Relaxed surfaces of K3WO5 (P4/nmm)

Miller indices refer to the conventional cell with roughly a = 8.1 Å, c = 5.6 Å. A slab's termination, or an adsorbate's site, needn't be the most stable one. Unless it was free, the lattice is the bulk crystal's, which may come from another functional.

A (101) slab (24 K, 40 O and 8 W atoms), relaxed in r2SCAN+U with the first 28 atoms held:
72
Lattice="8.0878 0 0 0 19.6909 0 0 0 24.7841" pbc="T T F"
O 6.066 4.516 9.479
O 6.066 14.362 9.479
O 6.066 8.004 9.953
W 6.066 9.785 9.978
O 6.066 17.849 9.953
W 6.066 19.631 9.978
K 2.022 0.152 10.283
K 2.022 9.997 10.283
O 4.617 0.531 10.829
O 7.515 0.531 10.829
O 4.617 10.376 10.829
O 7.515 10.376 10.829
K 0 3.202 11.131
K 4.044 3.202 11.131
K 0 13.047 11.131
K 4.044 13.047 11.131
O 0.573 5.872 11.432
O 3.471 5.872 11.432
O 0.573 15.718 11.432
O 3.471 15.718 11.432
K 6.066 6.251 11.979
K 6.066 16.097 11.979
W 2.022 6.463 12.284
O 2.022 8.245 12.309
W 2.022 16.309 12.284
O 2.022 18.09 12.309
O 2.022 1.887 12.783
O 2.022 11.733 12.783
O 0.662 2.86 6.763
O 0.659 12.705 6.766
K 3.72 0.155 6.896
O 3.59 2.745 6.883
K 3.722 9.998 6.893
O 3.587 12.587 6.884
K 6.241 2.99 7.416
K 6.237 12.836 7.417
W 2.097 3.363 7.664
W 2.095 13.207 7.665
O 2.13 5.139 7.785
O 2.131 14.983 7.785
O 5.983 0.528 8.299
O 5.983 10.373 8.299
O 2.326 8.363 8.409
O 2.325 18.209 8.409
K 4.119 6.42 8.926
K 0.196 6.619 8.867
K 4.118 16.265 8.925
K 0.196 16.463 8.867
O 2.015 2.68 9.319
O 2.013 12.526 9.321
O 6.059 3.728 12.945
O 6.06 13.575 12.947
K 0.078 9.828 13.335
K 0.076 19.675 13.336
K 4.243 9.63 13.396
K 4.24 19.478 13.397
O 6.37 17.734 13.85
O 6.373 7.887 13.851
O 1.939 5.876 13.963
O 1.939 15.721 13.963
O 6.175 1.266 14.474
O 6.178 11.11 14.47
W 6.141 3.042 14.598
W 6.141 12.886 14.599
K 2.197 3.414 14.847
K 2.194 13.259 14.848
O 7.634 3.659 15.38
K 7.763 6.25 15.366
O 7.632 13.503 15.384
K 7.76 16.094 15.361
O 4.707 3.543 15.501
O 4.704 13.382 15.5

A (101) slab with H added as an adsorbate (1 H, 24 K, 40 O and 8 W atoms, net moment 1 μB), relaxed in r2SCAN+U with the first 20 atoms held:
73
Lattice="8.0878 0 0 0 19.6909 0 0 0 24.7841" pbc="T T F"
O 0.662 2.86 6.773
O 0.659 12.705 6.777
K 3.72 0.155 6.906
O 3.59 2.745 6.894
K 3.722 9.998 6.904
O 3.587 12.587 6.894
K 6.241 2.99 7.427
K 6.237 12.836 7.428
W 2.097 3.363 7.674
W 2.095 13.207 7.676
O 2.13 5.139 7.796
O 2.131 14.983 7.795
O 5.983 0.528 8.309
O 5.983 10.373 8.309
O 2.326 8.363 8.419
O 2.325 18.209 8.42
K 4.119 6.42 8.936
K 0.196 6.619 8.877
K 4.118 16.265 8.936
K 0.196 16.463 8.877
O 2.043 2.681 9.331
O 2.039 12.524 9.332
O 6.173 4.56 9.451
O 6.158 14.403 9.482
O 6.134 7.966 9.908
O 6.139 17.799 9.892
W 6.071 9.747 9.967
W 6.082 19.583 9.965
K 2.011 10.017 10.343
K 2.029 0.187 10.37
O 7.528 0.54 10.78
O 7.516 10.396 10.785
O 4.641 0.426 10.869
O 4.623 10.284 10.86
K 0.077 3.222 11.093
K 0.088 13.048 11.11
K 4.127 3.15 11.165
K 4.095 12.978 11.167
O 0.579 5.928 11.408
O 0.57 15.768 11.413
O 3.452 5.749 11.65
O 3.434 15.573 11.668
K 6.047 15.935 11.904
K 6.066 6.22 12.032
W 1.98 6.445 12.379
O 2.096 8.227 12.391
W 1.967 16.285 12.392
O 2.101 18.063 12.403
O 2.205 1.805 12.81
O 2.194 11.661 12.812
O 6.197 3.61 12.92
O 6.17 13.362 12.916
K 0.104 9.797 13.305
K 0.101 19.647 13.333
K 4.187 9.594 13.392
K 4.278 19.375 13.422
O 6.426 17.634 13.769
O 1.758 5.868 14.047
O 6.398 7.884 13.968
O 1.738 15.713 14.063
O 6.133 1.179 14.522
W 6.266 2.954 14.587
H 6.267 8.561 14.64
O 6.121 10.979 14.594
W 6.248 12.759 14.602
K 2.387 3.44 14.871
K 2.367 13.291 14.879
O 7.827 3.445 15.31
O 7.804 13.289 15.305
K 7.584 6.093 15.414
K 7.565 15.938 15.427
O 4.933 3.659 15.514
O 4.913 13.481 15.512

A (101) slab with H added as an adsorbate (1 H, 24 K, 40 O and 8 W atoms, net moment 1 μB), relaxed in r2SCAN+U with the first 20 atoms held:
73
Lattice="8.0878 0 0 0 19.6909 0 0 0 24.7841" pbc="T T F"
O 0.662 2.86 6.773
O 0.659 12.705 6.777
K 3.72 0.155 6.906
O 3.59 2.745 6.894
K 3.722 9.998 6.904
O 3.587 12.587 6.894
K 6.241 2.99 7.427
K 6.237 12.836 7.428
W 2.097 3.363 7.674
W 2.095 13.207 7.676
O 2.13 5.139 7.796
O 2.131 14.983 7.795
O 5.983 0.528 8.309
O 5.983 10.373 8.309
O 2.326 8.363 8.419
O 2.325 18.209 8.42
K 4.119 6.42 8.936
K 0.196 6.619 8.877
K 4.118 16.265 8.936
K 0.196 16.463 8.877
O 2.041 2.682 9.332
O 2.04 12.527 9.334
O 6.176 4.558 9.442
O 6.164 14.396 9.487
O 6.135 7.968 9.915
O 6.14 17.802 9.894
W 6.079 9.75 9.97
W 6.083 19.586 9.966
K 2.027 10.022 10.338
K 2.033 0.187 10.37
O 7.531 0.544 10.776
O 7.53 10.395 10.777
O 4.644 0.433 10.87
O 4.639 10.293 10.872
K 0.071 3.237 11.089
K 0.078 13.055 11.104
K 4.127 3.156 11.162
K 4.098 12.984 11.178
O 0.59 5.955 11.422
O 0.58 15.773 11.41
O 3.465 5.761 11.639
O 3.445 15.576 11.649
K 6.056 15.944 11.904
K 6.072 6.244 12.06
W 2.002 6.462 12.381
O 2.126 8.244 12.397
W 1.982 16.283 12.385
O 2.115 18.06 12.411
O 2.213 1.811 12.811
O 2.196 11.653 12.832
O 6.188 3.631 12.929
O 6.177 13.391 12.945
K 0.117 9.795 13.295
K 0.116 19.657 13.319
K 4.205 9.631 13.414
K 4.286 19.396 13.425
O 6.434 17.655 13.757
O 1.792 5.882 14.049
O 6.408 7.899 14.016
O 1.757 15.695 14.051
O 6.173 1.191 14.517
W 6.267 2.968 14.594
O 6.189 10.993 14.599
W 6.23 12.776 14.63
H 6.281 8.595 14.67
K 2.381 3.449 14.873
K 2.3 13.268 14.895
O 7.817 3.485 15.323
K 7.631 6.12 15.441
O 7.742 13.367 15.383
K 7.598 15.994 15.409
O 4.915 3.628 15.526
O 4.832 13.413 15.505

A (101) slab with H added as an adsorbate (1 H, 24 K, 40 O and 8 W atoms, net moment 1 μB), relaxed in r2SCAN+U with the first 20 atoms held:
73
Lattice="8.0878 0 0 0 19.6909 0 0 0 24.7841" pbc="T T F"
O 0.662 2.86 6.773
O 0.659 12.705 6.777
K 3.72 0.155 6.906
O 3.59 2.745 6.894
K 3.722 9.998 6.904
O 3.587 12.587 6.894
K 6.241 2.99 7.427
K 6.237 12.836 7.428
W 2.097 3.363 7.674
W 2.095 13.207 7.676
O 2.13 5.139 7.796
O 2.131 14.983 7.795
O 5.983 0.528 8.309
O 5.983 10.373 8.309
O 2.326 8.363 8.419
O 2.325 18.209 8.42
K 4.119 6.42 8.936
K 0.196 6.619 8.877
K 4.118 16.265 8.936
K 0.196 16.463 8.877
O 2.035 2.67 9.325
O 2.035 12.531 9.336
O 6.201 4.621 9.421
O 6.144 14.382 9.503
O 6.127 7.949 9.887
O 6.161 17.794 9.877
W 6.084 9.734 9.963
W 6.083 19.576 9.962
K 2.041 10.039 10.344
K 2.017 0.171 10.423
O 7.512 0.549 10.799
O 7.54 10.364 10.774
O 4.626 0.389 10.851
O 4.653 10.278 10.874
K 0.089 3.235 11.036
K 0.043 13.036 11.124
K 4.01 3.05 11.168
K 4.081 12.971 11.217
O 0.54 15.761 11.409
O 0.562 5.941 11.476
O 3.408 15.584 11.635
O 3.418 5.668 11.759
K 6.03 6.073 11.872
K 6.013 15.969 11.908
O 2.155 8.238 12.347
W 1.972 6.467 12.431
W 1.941 16.258 12.392
O 2.046 18.037 12.462
O 6.137 3.456 12.771
O 2.147 11.627 12.844
O 2.239 1.86 12.865
O 6.151 13.47 12.988
K 0.097 9.751 13.326
H 1.489 2.22 13.352
K 4.297 9.553 13.435
K 4.162 19.5 13.413
K 0.062 19.632 13.355
O 6.405 7.762 13.756
O 6.355 17.7 13.767
O 1.715 15.626 14.041
O 1.749 6.002 14.136
W 6.467 2.959 14.455
O 6.216 11.008 14.534
O 6.046 1.244 14.647
W 6.169 12.785 14.646
O 0.115 3.231 14.784
K 2.846 3.719 14.83
K 2.179 13.19 14.918
K 7.493 6.025 15.392
K 7.558 16.013 15.381
O 5.499 4.013 15.517
O 4.709 13.305 15.498
O 7.627 13.405 15.481

A (101) slab (24 K, 40 O and 8 W atoms), relaxed in r2SCAN+U with the first 20 atoms held:
72
Lattice="8.0878 0 0 0 19.6909 0 0 0 24.7841" pbc="T T F"
O 0.662 2.86 6.773
O 0.659 12.705 6.777
K 3.72 0.155 6.906
O 3.59 2.745 6.894
K 3.722 9.998 6.904
O 3.587 12.587 6.894
K 6.241 2.99 7.427
K 6.237 12.836 7.428
W 2.097 3.363 7.674
W 2.095 13.207 7.676
O 2.13 5.139 7.796
O 2.131 14.983 7.795
O 5.983 0.528 8.309
O 5.983 10.373 8.309
O 2.326 8.363 8.419
O 2.325 18.209 8.42
K 4.119 6.42 8.936
K 0.196 6.619 8.877
K 4.118 16.265 8.936
K 0.196 16.463 8.877
O 2.042 2.68 9.331
O 2.041 12.526 9.333
O 6.171 4.56 9.476
O 6.171 14.404 9.48
O 6.14 7.955 9.888
O 6.138 17.802 9.889
W 6.085 9.738 9.965
W 6.083 19.585 9.965
K 2.034 0.177 10.364
K 2.035 10.021 10.36
O 7.534 0.538 10.774
O 7.536 10.381 10.773
O 4.646 0.431 10.874
O 4.648 10.273 10.874
K 0.085 3.209 11.106
K 0.082 13.052 11.111
K 4.101 3.132 11.188
K 4.099 12.972 11.193
O 0.588 5.946 11.413
O 0.585 15.786 11.412
O 3.449 15.579 11.646
O 3.453 5.742 11.65
K 6.062 6.11 11.9
K 6.059 15.952 11.899
W 1.992 6.452 12.386
O 2.128 8.231 12.409
W 1.99 16.289 12.386
O 2.128 18.068 12.415
O 2.183 1.814 12.82
O 2.18 11.653 12.828
O 6.181 3.597 12.936
O 6.181 13.437 12.942
K 0.107 9.798 13.322
K 0.111 19.644 13.319
K 4.292 9.559 13.444
K 4.294 19.399 13.438
O 6.415 7.817 13.767
O 6.422 17.661 13.76
O 1.767 5.87 14.053
O 1.765 15.701 14.051
O 6.2 1.184 14.556
W 6.24 2.964 14.613
O 6.2 11.027 14.567
W 6.231 12.807 14.621
K 2.319 3.432 14.888
K 2.298 13.263 14.895
O 7.757 3.54 15.369
K 7.606 6.165 15.419
O 7.74 13.392 15.387
K 7.608 16.013 15.412
O 4.846 3.589 15.506
O 4.827 13.425 15.503
